Relaxed structures: amorphous Zn65In20Ga15 oxide

A learned potential made each cell by melting and quenching, and DFT then relaxed it at 0 K.

A cell of the glass, with its volume free (Ga7In9O54Zn30), relaxed in r2SCAN+rVV10:
100
Lattice="10.7202 0 0 0 10.7202 0 0 0 10.7202" pbc="T T T"
Ga 0.982 3.364 0.145
Zn 8.232 0.355 0.216
Zn 0.462 9.99 0.154
O 5.775 2.405 0.491
O 0.354 5.053 0.491
In 8.446 8.045 1.059
O 4.556 8.574 1.143
Ga 6.701 3.837 1.191
O 3.372 0.647 1.348
Zn 4.02 2.577 1.312
Zn 9.267 5.237 1.261
Zn 2.599 8.397 1.349
Zn 5.138 10.493 1.387
Zn 5.027 6.677 1.594
O 0.665 2.367 1.701
O 5.222 4.745 1.834
O 6.996 6.859 1.935
O 8.579 0.835 2.018
Zn 1.087 6.004 2.017
O 9.957 6.925 2.01
O 1.001 9.542 1.982
O 8.264 3.87 2.299
Zn 9.594 2.362 2.439
O 2.774 6.816 2.492
Zn 2.134 0.181 2.818
O 3.337 3.144 3.015
O 8.464 8.904 3.074
O 5.906 10.63 3.109
Ga 1.523 3.032 3.256
Zn 10.499 8.698 3.298
Ga 7.712 10.578 3.278
O 0.903 4.699 3.492
In 4.73 4.493 3.83
In 7.52 7.061 3.909
O 6.275 3.017 3.97
O 2.864 9.444 4.101
Ga 7.964 3.722 4.248
Zn 2.394 7.489 4.323
Zn 4.649 9.984 4.334
O 1.599 1.475 4.35
O 9.525 2.699 4.445
O 5.607 6.302 4.572
O 0.447 7.449 4.707
O 8.596 5.387 4.765
Zn 10.6 5.616 4.799
O 10.59 9.977 4.965
O 7.878 0.353 5.064
Zn 9.871 0.968 5.219
Zn 2.992 2.187 5.546
Zn 1.684 10.182 5.49
O 4.388 0.893 5.613
In 6.331 1.664 5.611
O 4.008 3.933 5.747
O 8.232 7.747 5.781
O 5.582 9.144 5.861
O 2.983 6.9 6.168
Zn 10.132 8.45 6.19
O 7.435 3.345 6.346
Zn 7.449 9.485 6.258
In 5.036 7.224 6.42
O 0.471 4.749 6.484
Zn 9.562 3.575 6.609
Zn 8.133 6.043 6.693
In 2.508 4.903 6.832
Zn 5.79 4.145 7.026
O 9.99 1.695 7.091
O 2.362 9.941 7.227
In 4.46 10.387 7.367
O 2.202 2.495 7.468
O 6.325 5.977 7.486
O 8.898 9.722 7.497
O 6.393 0.742 7.588
Zn 8.414 0.773 7.949
O 0.031 7.64 7.975
O 9.003 4.998 8.051
In 2.166 8.066 8.233
Ga 0.647 1.786 8.305
O 4.447 8.431 8.263
O 4.491 3.999 8.424
Zn 0.119 5.635 8.388
O 2.15 5.895 8.692
Ga 3.439 2.589 8.873
Zn 9.19 8.467 8.897
O 4.137 0.913 9.124
O 0.069 3.304 9.253
Zn 8.821 3.541 9.4
Zn 6.844 5.845 9.404
Zn 6.119 1.345 9.581
O 8.152 1.749 9.583
O 1.076 0.84 9.807
Zn 3.651 5.255 9.799
O 7.621 7.635 9.78
In 5.59 8.406 10.003
O 2.097 8.916 10.192
Zn 2.828 0.036 10.278
O 5.105 6.336 10.272
O 2.837 3.4 10.485
O 7.795 4.673 10.615
O 9.381 9.506 10.596
O 6.394 10.295 10.587

A cell of the glass, with its volume free (Ga7In9O54Zn30), relaxed in r2SCAN+rVV10:
100
Lattice="10.6592 0 0 0 10.6592 0 0 0 10.6592" pbc="T T T"
O 8.354 9.955 0.057
O 3.847 0.135 0.243
O 9.483 5.465 0.292
O 0.352 7.851 0.44
O 6.402 1.868 0.479
Zn 10.599 9.797 0.847
O 1.126 3.015 0.936
O 3.76 3.163 0.94
Zn 9.997 3.653 0.975
O 4.36 6.41 0.968
O 5.725 8.888 1.086
Ga 6.119 7.024 1.387
In 2.283 7.267 1.371
O 6.533 5.061 1.539
Zn 2.55 1.713 1.645
O 8.853 2.02 1.58
O 1.161 0.339 1.879
Zn 7.678 9.504 1.898
In 9.666 6.698 1.976
Zn 4.628 10.278 2.119
Ga 7.074 1.704 2.197
In 4.206 4.768 2.22
O 7.705 7.532 2.548
O 9.44 10.081 2.537
O 3.246 8.724 2.634
Zn 10.327 1.315 2.692
O 9.335 4.666 2.813
O 2.281 5.607 2.813
O 6.475 0.086 2.878
Ga 7.5 4.511 2.996
O 3.55 0.843 3.199
O 0.289 7.768 3.174
Zn 2.077 10.101 3.322
O 6.83 2.871 3.556
O 5.227 6.474 3.662
O 4.018 3.712 4.018
O 0.315 2.43 4.233
Zn 4.188 8.04 4.169
Zn 1.414 6.686 4.252
In 9.878 9.221 4.371
In 1.984 3.863 4.598
Zn 4.284 1.756 4.701
Zn 9.626 3.946 4.689
O 7.297 5.119 4.723
In 7.138 7.191 4.701
Zn 6.667 10.478 4.822
Zn 5.139 5.074 4.967
O 1.075 10.034 5.002
O 0.394 5.204 5.074
O 5.737 8.762 5.28
O 8.517 10.487 5.31
O 2.733 7.59 5.369
O 9.117 7.573 5.429
Zn 6.784 3.054 5.614
Zn 1.045 1.223 5.688
O 5.831 1.269 5.832
O 2.714 2.179 5.87
O 8.645 3.187 6.256
Zn 1.928 9.047 6.424
Zn 8.849 1.28 6.46
O 5.366 4.103 6.556
O 2.421 4.824 6.652
Zn 0.633 5.579 6.956
Zn 2.993 6.637 7.045
O 7.005 6.838 6.984
Ga 8.817 7.112 7.195
Zn 5.586 8.289 7.205
O 10.626 0.934 7.253
In 3.606 3.296 7.484
O 1.172 7.437 7.724
Zn 6.053 0.709 7.757
Zn 5.959 5.401 7.94
O 2.894 9.782 7.87
O 9.679 5.647 8.015
O 4.577 6.847 8.018
Zn 8.666 3.883 8.104
O 7.944 0.716 8.193
Zn 9.798 10.142 8.256
O 8.935 8.474 8.424
O 4.675 1.748 8.55
O 5.894 9.41 8.837
Zn 0.289 1.84 8.983
O 2.042 2.604 8.962
O 6.947 4.145 9.049
In 2.917 0.699 9.152
Zn 1.565 8.75 9.161
O 4.053 4.369 9.288
O 9.497 2.878 9.592
Ga 7.52 8.712 9.622
Zn 0.107 6.331 9.696
Zn 3.763 6.271 9.717
O 0.581 10.469 9.662
Zn 5.268 3.017 10.095
In 8.164 1.373 10.187
O 3.104 8.164 10.198
O 1.854 5.642 10.308
O 7.042 7.087 10.34
Ga 4.616 9.217 10.262
Ga 2.361 3.845 10.435
Zn 7.638 5.215 10.448

A cell of the glass, with its volume free (Ga7In9O54Zn30), relaxed in r2SCAN+rVV10:
100
Lattice="10.7506 0 0 0 10.7506 0 0 0 10.7506" pbc="T T T"
Ga 4.428 10.453 0.032
O 5.707 9.137 0.144
In 9.325 1.436 0.209
Zn 0.965 3.363 0.343
In 7.423 4.587 0.457
O 8.978 8.365 0.526
Ga 5.367 7.328 0.585
In 2.181 6.656 0.72
Zn 0.068 8.942 0.688
O 0.078 0.118 0.804
O 2.519 2.293 0.839
Zn 1.916 0.373 0.914
O 5.481 3.799 1.007
Zn 6.19 1.836 1.272
O 10.366 3.165 1.74
O 3.615 10.611 1.725
O 7.97 1.401 1.823
O 3.991 7.035 1.88
O 6.655 7.129 2.011
Ga 8.388 7.732 2.103
O 1.435 8.438 2.077
O 1.428 5.71 2.435
O 7.689 4.417 2.489
Zn 3.291 8.856 2.469
Zn 3.265 2.202 2.666
Zn 10.382 4.926 2.747
O 5.173 1.907 2.92
O 9.583 6.665 3.03
Zn 8.336 0.139 3.212
In 5.609 4.046 3.226
Zn 0.26 2.315 3.348
Zn 3.244 5.878 3.296
Zn 8.31 2.9 3.425
O 3.494 4.006 3.519
O 8.376 9.045 3.461
Zn 0.838 7.342 3.631
Zn 5.868 7.492 3.748
Zn 5.173 0.242 3.848
O 4.704 9.033 3.882
O 1.936 1.877 4.105
O 9.472 1.517 4.198
O 5.21 5.803 4.549
O 6.949 0.514 4.644
O 0.103 4.224 4.602
O 2.719 7.271 4.655
Zn 8.973 7.592 4.739
Zn 2 3.811 4.846
O 6.945 3.573 4.889
O 1.624 9.807 5.206
O 3.928 0.25 5.348
Ga 3.35 9.075 5.263
O 7.151 7.549 5.409
O 10.669 7.263 5.512
Zn 7.302 9.565 5.455
Ga 2.133 0.824 5.669
In 6.853 5.421 5.91
Ga 9.678 1.105 6.011
Zn 6.896 1.962 5.964
Zn 10.399 5.393 6.129
In 3.671 6.272 6.235
O 9.233 10.028 6.238
Zn 0.258 8.991 6.352
O 2.888 4.241 6.523
O 0.604 1.444 6.608
O 3.942 8.55 6.991
O 8.552 2.045 7.126
Zn 4.728 0.254 7.153
O 8.486 5.243 7.158
O 6.375 10.045 7.189
Zn 4.03 2.933 7.405
O 5.475 6.149 7.379
O 2.999 1.228 7.505
O 5.713 2.071 7.479
Zn 5.917 8.154 7.498
O 2.303 6.523 7.795
O 0.239 4.722 7.872
Zn 8.31 9.976 7.936
O 0.83 9.559 8.082
In 9.315 3.546 8.428
Ga 2.045 4.783 8.366
In 1.261 0.76 8.598
O 7.63 8.202 8.553
Zn 7.964 6.394 8.783
In 2.465 8.392 8.751
Zn 6.782 1.555 9.022
O 3.717 4.025 9.039
Zn 4.756 5.674 9.153
O 8.143 0.188 9.607
O 0.059 2.238 9.558
Zn 10.693 6.132 9.607
O 9.058 5.268 9.938
O 2.811 10.265 9.86
O 7.93 2.882 9.984
O 3.825 7.193 10.046
O 0.891 7.686 10.142
O 1.503 4.988 10.241
O 6.36 6.111 10.191
Zn 7.554 9.194 10.319
O 5.266 1.304 10.371
Zn 4.075 2.996 10.651

A cell of the glass, with its volume free (Ga7In9O53Zn29), relaxed in r2SCAN+rVV10:
98
Lattice="10.7189 0 0 0 10.7189 0 0 0 10.7189" pbc="T T T"
O 7.64 8.274 0.269
O 6.831 5.047 0.424
Zn 2.28 5.369 0.528
O 3.233 1.31 0.621
Zn 7.793 1.983 0.608
In 10.59 7.278 0.661
O 5.337 9.994 0.689
O 5.94 2.407 0.889
Zn 4.779 8.175 0.887
In 1.695 10.652 0.912
O 8.427 0.278 1.061
Zn 0.197 2.816 1.08
O 9.095 3.43 1.259
O 10.688 9.399 1.332
Zn 7.223 6.719 1.434
Zn 3.182 3.064 1.664
Zn 7.025 9.725 1.722
Zn 4.793 0.875 1.752
O 1.472 4.069 1.767
O 1.569 6.804 1.906
Zn 6.044 3.959 2.092
O 9.104 6.494 2.074
O 5.549 7.251 2.333
O 0.485 1.479 2.493
O 4.304 4.451 2.735
O 2.55 10.018 2.699
In 9.756 0.021 2.81
Zn 9.027 4.644 2.775
Zn 1.782 8.352 3.129
O 3.518 1.832 3.223
Zn 1.242 5.338 3.247
O 5.972 0.038 3.262
O 8.321 9.174 3.275
O 7.304 4.169 3.491
Zn 9.248 7.495 3.725
In 4.351 6.264 3.77
Zn 0.284 2.679 3.964
Ga 2.243 0.554 4.125
O 10.406 4.462 4.125
O 8.429 1.064 4.232
O 0.36 7.811 4.443
Zn 4.931 1.127 4.465
Zn 3.474 3.488 4.476
O 3.251 7.902 4.516
Ga 7.368 10.26 4.5
O 0.445 10.645 4.565
O 2.569 5.275 4.688
Zn 7.551 2.638 4.796
Zn 7.101 5.344 5.034
O 1.797 2.313 5.089
Zn 4.492 9.188 5.154
O 5.297 2.85 5.271
O 8.579 6.625 5.291
O 3.566 0.101 5.392
O 5.497 6.18 5.52
Ga 10.638 9.265 5.621
O 6.313 9.281 5.659
Zn 9.806 5.06 5.94
In 1.92 6.956 5.923
O 8.122 4.039 6.065
O 8.867 9.534 6.229
Zn 7.545 7.903 6.294
Ga 1.344 2.326 6.869
O 1.04 8.661 6.94
O 7.296 1.444 6.981
O 0.493 5.79 7.048
In 5.382 2.429 7.252
O 10.373 2.867 7.361
Zn 8.349 3.046 7.612
In 5.259 6.026 7.59
O 3.288 6.676 7.572
Ga 8.103 10.618 7.588
O 2.641 3.409 7.722
O 1.724 0.884 7.948
O 7.068 7.027 7.964
O 5.765 4.177 8.32
Zn 2.096 5.124 8.256
Zn 10.499 6.685 8.565
In 0.822 9.864 8.603
O 6.852 9.847 8.739
O 9.54 0.108 8.771
O 4.664 1.472 8.847
Zn 10.17 1.945 9.074
Zn 3.015 7.761 9.271
Ga 6.711 8.107 9.393
In 2.759 2.117 9.463
O 8.391 2.911 9.524
O 10.268 8.347 9.522
Zn 5.402 0.028 9.686
O 1.664 6.369 9.731
O 4.938 7.545 9.768
O 2.361 9.439 9.968
O 9.743 5.725 10.087
Zn 5.395 3.834 10.201
O 0.783 1.655 10.393
O 3.477 3.986 10.51
Ga 8.507 4.505 10.512
Zn 9.136 9.715 10.474

A cell of the glass, with its volume free (Ga6In10O54Zn30), relaxed in r2SCAN+rVV10:
100
Lattice="10.7029 0 0 0 10.7029 0 0 0 10.7029" pbc="T T T"
O 1.608 3.504 0.007
Ga 1.446 5.38 0.165
O 8.871 4.664 0.317
O 7.42 2.133 0.387
Ga 9.202 2.867 0.412
O 9.775 10.494 0.646
O 5.175 0.502 0.733
O 0.123 6.721 0.687
In 7.597 10.676 0.677
In 0.327 8.773 1.321
O 6.884 8.778 1.252
Zn 6.54 6.669 1.405
In 3.11 0.17 1.533
In 5.52 2.604 1.492
O 2.471 8.784 1.493
Zn 9.557 5.64 1.858
O 10.071 2.65 2.048
In 1.58 2.931 1.997
O 2.08 5.151 1.987
Zn 2.893 6.917 2.148
O 3.596 2.187 2.315
O 4.809 7.091 2.344
Zn 5.329 8.976 2.466
Zn 9.998 0.694 2.63
O 1.314 0.708 2.683
O 7.976 6.532 2.673
O 8.163 0.158 2.826
O 5.996 4.205 2.801
Zn 8.167 8.536 2.818
O 10.044 8.743 3.093
O 4.05 10.165 3.353
O 6.056 1.633 3.683
O 10.309 5.331 3.678
Zn 5.14 5.768 3.703
O 1.879 7.341 3.94
Zn 1.681 5.126 3.951
O 6.622 8.996 4.037
Zn 4.157 1.352 4.06
O 1.344 3.106 4.114
Ga 7.01 0.122 4.248
Zn 10.632 7.326 4.237
Zn 2.648 9.118 4.166
Ga 6.351 3.359 4.4
Ga 1.384 1.174 4.556
In 10.011 3.416 4.608
O 3.616 5.124 4.62
Zn 8.031 5.968 4.554
O 10.175 1.302 4.878
O 7.988 3.913 5.039
O 1.316 10.051 5.22
O 6.204 6.374 5.261
O 2.988 1.608 5.546
Zn 2.936 6.725 5.606
O 9.332 6.983 5.681
O 5.311 3.214 5.92
In 5.706 8.513 5.852
O 3.634 8.484 5.967
O 1.645 5.316 6.134
O 6.492 10.658 6.053
In 3.281 3.847 6.29
Zn 10.376 10.64 6.266
Zn 5.682 1.579 6.843
O 10.083 3.795 6.824
In 10.547 5.862 7.05
Zn 1.923 9.192 6.96
Zn 8.225 3.475 7.094
Zn 5.991 5.734 7.11
Zn 8.471 7.995 7.167
O 9.203 9.734 7.376
Zn 2.73 1.112 7.473
O 1.253 7.562 7.621
O 6.565 7.734 7.56
O 1.121 0.148 7.745
O 4.176 5.365 7.78
Zn 7.77 0.102 7.86
O 7.343 1.947 7.879
O 2.347 2.976 7.987
O 7.086 4.573 8.236
Zn 2.477 6.152 8.232
O 4.491 1.156 8.317
O 9.164 6.771 8.518
Zn 0.51 3.388 8.621
O 0.787 5.335 9.005
Zn 6.546 2.957 9.335
Zn 0.018 7.439 9.364
Zn 6.135 8.176 9.434
O 4.334 9 9.408
O 6.823 10.137 9.434
O 10.034 2.155 9.583
Zn 8.035 5.627 9.589
Ga 4.985 10.693 9.638
In 0.437 0.355 9.736
Zn 3.15 2.625 9.79
Zn 4.671 5.368 9.792
O 0.929 8.996 9.995
O 6.28 6.405 10.246
Zn 2.786 8.362 10.226
O 4.899 3.456 10.312
O 2.994 6.372 10.272
O 2.426 0.835 10.39

A cell of the glass, with its volume free (Ga7In9O54Zn30), relaxed in r2SCAN+rVV10:
100
Lattice="10.6942 0 0 0 10.6942 0 0 0 10.6942" pbc="T T T"
O 3.972 7.183 0.132
O 1.987 9.537 0.14
Zn 6.969 1.603 0.62
Ga 0.249 5.062 0.559
O 9.485 8.481 0.593
O 6.426 5.816 0.817
O 7.055 10.404 0.935
O 8.866 1.897 0.991
Zn 0.727 8.354 1.003
O 9.092 5.684 1.113
O 6.199 3.211 1.34
Zn 3.53 10.327 1.306
Zn 1.366 1.913 1.432
Zn 4.258 3.014 1.379
In 9.212 10.421 1.38
Zn 3.014 6.248 1.518
O 1.018 6.504 1.538
O 0.52 3.637 1.749
Zn 5.719 7.324 1.834
O 3.189 1.524 1.918
O 4.755 9.019 2.226
O 3.552 4.519 2.373
In 7.349 4.672 2.435
Zn 8.98 7.474 2.376
O 0.132 0.864 2.514
O 0.032 8.729 2.915
Zn 9.257 2.037 2.962
Zn 1.82 4.124 3.029
O 7.243 8.146 3.007
In 6.426 10.16 3.006
O 8.388 0.18 3.312
O 2.423 10.106 3.304
O 2.936 6.878 3.452
O 6.056 5.921 3.614
O 8.485 3.536 3.743
In 0.823 6.916 3.752
Ga 0.655 10.271 3.771
Zn 3.28 1.147 3.864
O 9.516 6.311 3.859
O 5.139 0.725 4.059
Zn 4.265 5.268 4.14
In 3.715 8.701 4.066
Zn 9.822 4.567 4.656
O 1.167 4.459 4.756
Ga 6.833 7.252 4.833
Zn 8.646 10.01 5.107
O 4.307 3.506 5.236
O 5.397 8.436 5.307
O 10.535 10.365 5.408
O 2.092 1.384 5.479
Zn 5.675 1.89 5.539
O 8.164 8.243 5.74
Zn 2.489 3.217 5.832
O 0.843 7.179 5.818
O 7.286 0.467 5.919
O 3.759 6.089 6.028
O 2.915 9.073 6.038
Zn 1.885 5.694 6.398
O 6.593 6.087 6.401
Zn 9.605 7.133 6.353
O 9.583 5.107 6.545
Zn 3.161 0.2 6.7
Zn 0.382 1.004 6.667
Zn 5.11 4.658 6.671
O 6.634 3.184 6.781
Ga 4.061 7.767 6.777
Zn 6.186 9.804 6.864
Zn 7.814 4.672 7.038
O 4.864 0.806 7.234
Zn 1.234 8.613 7.176
O 1.848 4.014 7.529
In 7.706 1.544 7.642
O 9.815 2.123 7.744
Zn 10.603 4.155 7.827
O 1.545 10.56 7.893
O 10.296 7.988 8.035
O 5.228 8.476 8.053
Zn 6.363 6.84 8.215
O 2.725 7.506 8.284
O 7.48 10.277 8.529
O 4.802 5.352 8.609
O 7.545 5.158 9.011
Zn 4.875 1.308 9.099
In 9.043 9.038 9.162
O 6.787 2.175 9.447
Zn 2.398 3.377 9.354
Ga 3.302 6.119 9.412
Zn 3.629 8.764 9.625
Ga 1.225 0.057 9.673
O 10.226 4.264 9.711
O 7.357 7.805 9.684
In 9.869 2.25 9.94
In 5.945 4.106 9.938
O 10.069 0.06 9.98
O 4.159 2.887 10.024
Zn 6.307 9.562 9.996
O 1.342 1.866 10.127
O 4.525 10.392 10.194
O 2.095 5.059 10.303
Ga 7.961 6.236 10.475
